Relaxed structures from a DFT study of the etch step (*Ge)3GeH + H2(g) → (*Ge)2GeH2 + *GeH (H2 breaking the Ge-Ge back bond) on Ge(111), with one H on each top Ge atom

They can include metastable forms, forms that only their symmetry keeps from distorting, and reference structures, such as a clean host or a free molecule. Many lattices were held, and may come from another functional. Learned potentials proposed many of the starting structures, and made any amorphous part.

A slab (54 Ge and 20 H atoms), relaxed in r2SCAN+rVV10 with the first 27 atoms held:
74
Lattice="11.9997 0 0 -5.9999 10.3921 0 0 0 27.5" pbc="T T F"
H 0 0 6
H 4 0 6
H 8 0 6
H -2 3.464 6
H 2 3.464 6
H 6 3.464 6
H -4 6.928 6
H 0 6.928 6
H 4 6.928 6
Ge 0 0 7.541
Ge 4 0 7.541
Ge 8 0 7.541
Ge -2 3.464 7.541
Ge 2 3.464 7.541
Ge 6 3.464 7.541
Ge -4 6.928 7.541
Ge 0 6.928 7.541
Ge 4 6.928 7.541
Ge 0 2.309 8.358
Ge 4 2.309 8.358
Ge 8 2.309 8.358
Ge -2 5.773 8.358
Ge 2 5.773 8.358
Ge 6 5.773 8.358
Ge -4 9.237 8.358
Ge 0 9.237 8.358
Ge 4 9.237 8.358
Ge 0.009 2.31 10.795
Ge 4.012 2.308 10.794
Ge 8.011 2.31 10.793
Ge -1.99 5.774 10.793
Ge 2.011 5.773 10.796
Ge 6.009 5.774 10.795
Ge -3.992 9.239 10.794
Ge 0.013 9.235 10.795
Ge 4.006 9.234 10.796
Ge 2.012 1.155 11.612
Ge 6.015 1.151 11.61
Ge 10.012 1.151 11.611
Ge 0.012 4.618 11.611
Ge 4.012 4.616 11.614
Ge 8.012 4.619 11.608
Ge -1.989 8.083 11.608
Ge 2.011 8.079 11.627
Ge 6.011 8.082 11.615
Ge 8.014 4.606 14.049
Ge -1.984 8.071 14.049
Ge 2.018 1.144 14.055
Ge 6.022 1.138 14.051
Ge 10.017 1.137 14.054
Ge 0.013 4.605 14.053
Ge 4.016 4.604 14.056
Ge 2.017 8.066 14.073
Ge 6.016 8.07 14.058
Ge -1.987 3.448 14.836
Ge 6.018 3.447 14.835
Ge 2.016 3.452 14.841
Ge -3.982 6.914 14.838
Ge 0.011 6.912 14.845
Ge 4.023 6.909 14.842
Ge -5.98 10.377 14.842
Ge -1.979 10.378 14.835
Ge 2.021 10.377 14.85
H 8.017 0.001 16.4
H -1.987 3.449 16.387
H 6.021 3.448 16.386
H 2.016 3.459 16.392
H -3.979 6.912 16.389
H -0.005 6.907 16.395
H 4.034 6.902 16.385
H -5.986 10.375 16.393
H -1.973 10.373 16.386
H 1.851 8.169 18.017
H 2.033 8.02 18.723

A slab (54 Ge and 20 H atoms), relaxed in r2SCAN+rVV10 with the first 27 atoms held:
74
Lattice="11.9997 0 0 -5.9999 10.3921 0 0 0 27.5" pbc="T T F"
H 0 0 6
H 4 0 6
H 8 0 6
H -2 3.464 6
H 2 3.464 6
H 6 3.464 6
H -4 6.928 6
H 0 6.928 6
H 4 6.928 6
Ge 0 0 7.541
Ge 4 0 7.541
Ge 8 0 7.541
Ge -2 3.464 7.541
Ge 2 3.464 7.541
Ge 6 3.464 7.541
Ge -4 6.928 7.541
Ge 0 6.928 7.541
Ge 4 6.928 7.541
Ge 0 2.309 8.358
Ge 4 2.309 8.358
Ge 8 2.309 8.358
Ge -2 5.773 8.358
Ge 2 5.773 8.358
Ge 6 5.773 8.358
Ge -4 9.237 8.358
Ge 0 9.237 8.358
Ge 4 9.237 8.358
Ge -0.001 2.306 10.794
Ge 3.999 2.308 10.795
Ge 8.001 2.305 10.793
Ge -2.003 5.769 10.794
Ge 2 5.768 10.796
Ge 5.998 5.771 10.795
Ge -4.002 9.234 10.795
Ge 0.001 9.232 10.795
Ge 4 9.232 10.795
Ge 6.001 1.15 11.61
Ge 10.001 1.149 11.612
Ge 2.001 1.151 11.612
Ge -0.001 4.614 11.611
Ge 4.001 4.615 11.619
Ge 7.998 4.612 11.612
Ge -2 8.078 11.609
Ge 2.002 8.076 11.616
Ge 6 8.078 11.617
Ge 5.998 1.149 14.053
Ge 9.999 1.147 14.055
Ge 1.999 1.15 14.054
Ge -0.003 4.613 14.053
Ge 4 4.614 14.063
Ge 7.997 4.61 14.054
Ge -1.999 8.076 14.05
Ge 2.002 8.076 14.059
Ge 6.002 8.076 14.06
Ge 1.999 3.46 14.841
Ge 5.999 3.457 14.845
Ge 10 3.456 14.842
Ge -3.996 6.92 14.838
Ge 0.003 6.922 14.838
Ge 4.003 6.923 14.842
Ge -2 10.384 14.838
Ge 2 10.384 14.84
Ge 6.002 10.385 14.841
H -1.997 3.457 16.392
H 1.999 3.458 16.391
H 6.004 3.455 16.395
H -3.992 6.919 16.388
H 0.002 6.922 16.389
H 4.006 6.924 16.386
H -5.996 10.385 16.391
H -1.998 10.382 16.388
H 2.003 10.385 16.391
H 1.897 5.538 21.436
H 2.444 6.035 21.35

A slab (54 Ge and 20 H atoms), relaxed in r2SCAN+rVV10 with the first 27 atoms held:
74
Lattice="11.9997 0 0 -5.9999 10.3921 0 0 0 27.5" pbc="T T F"
H 0 0 6
H 4 0 6
H 8 0 6
H -2 3.464 6
H 2 3.464 6
H 6 3.464 6
H -4 6.928 6
H 0 6.928 6
H 4 6.928 6
Ge 0 0 7.541
Ge 4 0 7.541
Ge 8 0 7.541
Ge -2 3.464 7.541
Ge 2 3.464 7.541
Ge 6 3.464 7.541
Ge -4 6.928 7.541
Ge 0 6.928 7.541
Ge 4 6.928 7.541
Ge 0 2.309 8.358
Ge 4 2.309 8.358
Ge 8 2.309 8.358
Ge -2 5.773 8.358
Ge 2 5.773 8.358
Ge 6 5.773 8.358
Ge -4 9.237 8.358
Ge 0 9.237 8.358
Ge 4 9.237 8.358
Ge 0.002 2.307 10.794
Ge 4.001 2.308 10.795
Ge 8.003 2.305 10.793
Ge -2.003 5.77 10.794
Ge 1.999 5.77 10.795
Ge 5.998 5.773 10.796
Ge -4 9.234 10.795
Ge 0.002 9.233 10.794
Ge 4.004 9.231 10.796
Ge 10.003 1.148 11.609
Ge 2.003 1.15 11.611
Ge 6.003 1.151 11.611
Ge -0.001 4.615 11.611
Ge 4 4.615 11.618
Ge 7.998 4.613 11.609
Ge -1.999 8.079 11.61
Ge 2.003 8.078 11.614
Ge 6.004 8.079 11.626
Ge 2.001 1.15 14.052
Ge 6.002 1.148 14.055
Ge 10.002 1.146 14.051
Ge -0.002 4.614 14.053
Ge 4.001 4.613 14.061
Ge 7.999 4.61 14.05
Ge -1.999 8.078 14.052
Ge 2.004 8.076 14.056
Ge 6.002 8.076 14.072
Ge 2 3.459 14.839
Ge 6.001 3.458 14.843
Ge 10.001 3.455 14.838
Ge -3.992 6.917 14.838
Ge 0.004 6.923 14.837
Ge 4 6.92 14.844
Ge -5.997 10.389 14.844
Ge -1.998 10.386 14.84
Ge 2.005 10.384 14.841
H 0.004 0.012 16.394
H 2.001 3.455 16.389
H 6.007 3.459 16.393
H 10.002 3.454 16.388
H -3.973 6.905 16.388
H 0.005 6.922 16.388
H 3.989 6.914 16.387
H -1.998 10.383 16.39
H 2.011 10.383 16.392
H 6.39 7.911 18.314
H 5.693 8.165 18.26

A slab (54 Ge and 20 H atoms), relaxed in r2SCAN+rVV10 with the first 27 atoms held:
74
Lattice="11.9997 0 0 -5.9999 10.3921 0 0 0 27.5" pbc="T T F"
H 0 0 6
H 4 0 6
H 8 0 6
H -2 3.464 6
H 2 3.464 6
H 6 3.464 6
H -4 6.928 6
H 0 6.928 6
H 4 6.928 6
Ge 0 0 7.541
Ge 4 0 7.541
Ge 8 0 7.541
Ge -2 3.464 7.541
Ge 2 3.464 7.541
Ge 6 3.464 7.541
Ge -4 6.928 7.541
Ge 0 6.928 7.541
Ge 4 6.928 7.541
Ge 0 2.309 8.358
Ge 4 2.309 8.358
Ge 8 2.309 8.358
Ge -2 5.773 8.358
Ge 2 5.773 8.358
Ge 6 5.773 8.358
Ge -4 9.237 8.358
Ge 0 9.237 8.358
Ge 4 9.237 8.358
Ge -0.002 2.305 10.794
Ge 3.999 2.308 10.795
Ge 7.999 2.308 10.794
Ge -2.005 5.77 10.794
Ge 1.996 5.766 10.797
Ge 5.995 5.772 10.795
Ge -4.004 9.233 10.793
Ge 0 9.233 10.795
Ge 3.997 9.232 10.796
Ge 2 1.15 11.608
Ge 9.999 1.15 11.613
Ge 6 1.151 11.61
Ge -0.005 4.613 11.612
Ge 3.999 4.615 11.62
Ge 7.995 4.615 11.612
Ge -2.003 8.079 11.608
Ge 1.999 8.075 11.618
Ge 5.998 8.079 11.617
Ge 1.998 1.148 14.049
Ge -2.003 8.078 14.05
Ge 9.998 1.148 14.056
Ge 5.997 1.15 14.054
Ge -0.004 4.613 14.055
Ge 3.997 4.615 14.065
Ge 7.996 4.613 14.055
Ge 2.001 8.078 14.061
Ge 5.997 8.077 14.059
Ge 1.998 3.455 14.838
Ge 5.998 3.458 14.844
Ge 9.997 3.458 14.842
Ge 0 6.924 14.836
Ge 4.002 6.923 14.845
Ge 7.999 6.923 14.837
Ge -2 10.385 14.838
Ge 1.998 10.387 14.844
Ge 6.001 10.386 14.84
H 1.998 3.444 16.388
H 6.004 3.456 16.395
H 10.001 3.458 16.393
H -3.994 6.922 16.388
H -0.008 6.926 16.387
H 4.013 6.928 16.388
H -5.993 10.385 16.39
H -1.999 10.383 16.388
H 2.001 10.386 16.394
H 1.683 5.951 18.236
H 2.255 5.668 18.618

A slab (54 Ge and 20 H atoms), relaxed in r2SCAN+rVV10 with the first 27 atoms held:
74
Lattice="11.9997 0 0 -5.9999 10.3921 0 0 0 27.5" pbc="T T F"
H 0 0 6
H 4 0 6
H 8 0 6
H -2 3.464 6
H 2 3.464 6
H 6 3.464 6
H -4 6.928 6
H 0 6.928 6
H 4 6.928 6
Ge 0 0 7.541
Ge 4 0 7.541
Ge 8 0 7.541
Ge -2 3.464 7.541
Ge 2 3.464 7.541
Ge 6 3.464 7.541
Ge -4 6.928 7.541
Ge 0 6.928 7.541
Ge 4 6.928 7.541
Ge 0 2.309 8.358
Ge 4 2.309 8.358
Ge 8 2.309 8.358
Ge -2 5.773 8.358
Ge 2 5.773 8.358
Ge 6 5.773 8.358
Ge -4 9.237 8.358
Ge 0 9.237 8.358
Ge 4 9.237 8.358
Ge -3.935 9.276 10.746
Ge -0.013 2.305 10.794
Ge 4.007 2.349 10.817
Ge 7.989 2.302 10.797
Ge -2.008 5.763 10.794
Ge 1.99 5.766 10.81
Ge 6.002 5.784 10.796
Ge 0.038 9.222 10.817
Ge 4.008 9.228 10.795
Ge 6.08 8.126 11.483
Ge 5.99 1.146 11.621
Ge 9.987 1.143 11.614
Ge 2.002 1.169 11.593
Ge -0.014 4.608 11.627
Ge 7.989 4.61 11.617
Ge -1.987 8.075 11.593
Ge 3.995 4.663 11.688
Ge 2.036 8.051 11.687
Ge 6.07 8.116 13.873
Ge 1.93 1.082 14.024
H 4.753 7.354 14.026
Ge -2.092 8.055 14.025
Ge 5.95 1.12 14.063
Ge 9.94 1.119 14.058
Ge -0.049 4.59 14.071
Ge 7.944 4.577 14.062
Ge 3.915 4.562 14.16
Ge 1.918 8.029 14.158
Ge 1.918 3.349 14.837
Ge 9.95 3.429 14.847
Ge -0.133 6.913 14.837
Ge 7.925 6.892 14.811
Ge 5.934 10.334 14.81
Ge -2.061 10.353 14.829
Ge 5.951 3.422 14.876
Ge 1.946 10.36 14.874
Ge 3.323 6.529 15.493
H 4.445 7.174 16.32
H 7.963 0.022 16.424
H 1.896 3.302 16.386
H 6.009 3.403 16.426
H 9.957 3.428 16.398
H -0.183 6.913 16.385
H 7.886 6.964 16.358
H -2.066 10.346 16.38
H 5.976 10.264 16.356
H 2.317 5.953 16.523

A slab (54 Ge and 20 H atoms), relaxed in r2SCAN+rVV10 with the first 27 atoms held:
74
Lattice="11.9997 0 0 -5.9999 10.3921 0 0 0 27.5" pbc="T T F"
H 0 0 6
H 4 0 6
H 8 0 6
H -2 3.464 6
H 2 3.464 6
H 6 3.464 6
H -4 6.928 6
H 0 6.928 6
H 4 6.928 6
Ge 0 0 7.541
Ge 4 0 7.541
Ge 8 0 7.541
Ge -2 3.464 7.541
Ge 2 3.464 7.541
Ge 6 3.464 7.541
Ge -4 6.928 7.541
Ge 0 6.928 7.541
Ge 4 6.928 7.541
Ge 0 2.309 8.358
Ge 4 2.309 8.358
Ge 8 2.309 8.358
Ge -2 5.773 8.358
Ge 2 5.773 8.358
Ge 6 5.773 8.358
Ge -4 9.237 8.358
Ge 0 9.237 8.358
Ge 4 9.237 8.358
Ge -0.056 9.269 10.749
Ge 0.014 2.303 10.797
Ge 3.999 2.341 10.819
Ge 8.014 2.304 10.796
Ge -1.99 5.763 10.795
Ge 2.006 5.78 10.797
Ge 6.011 5.766 10.812
Ge -4.031 9.221 10.819
Ge 3.999 9.228 10.797
Ge 1.933 8.122 11.487
Ge 2.015 1.146 11.623
Ge 10.018 1.144 11.615
Ge 6.005 1.161 11.598
Ge 0.018 4.611 11.614
Ge 8.018 4.609 11.627
Ge -2.004 8.075 11.598
Ge 4.012 4.656 11.689
Ge 5.974 8.05 11.692
Ge 1.935 8.121 13.879
Ge 6.071 1.082 14.031
H 3.251 7.362 14.049
Ge -1.904 8.055 14.032
Ge 2.053 1.124 14.067
Ge 10.064 1.12 14.06
Ge 0.06 4.581 14.058
Ge 8.053 4.586 14.072
Ge 4.087 4.565 14.162
Ge 6.088 8.03 14.164
Ge -1.941 3.429 14.848
Ge 6.085 3.35 14.839
Ge -3.861 6.908 14.844
Ge 0.081 6.894 14.814
Ge 2.07 10.339 14.814
Ge -1.936 10.353 14.835
Ge 2.053 3.428 14.878
Ge -5.94 10.361 14.879
Ge 4.685 6.53 15.494
H 3.571 7.173 16.333
H 0.048 0.026 16.429
H 6.114 3.303 16.389
H -1.938 3.431 16.399
H 1.999 3.412 16.428
H -3.805 6.906 16.393
H 0.129 6.959 16.36
H -1.924 10.349 16.386
H 2.037 10.265 16.361
H 5.695 5.946 16.514
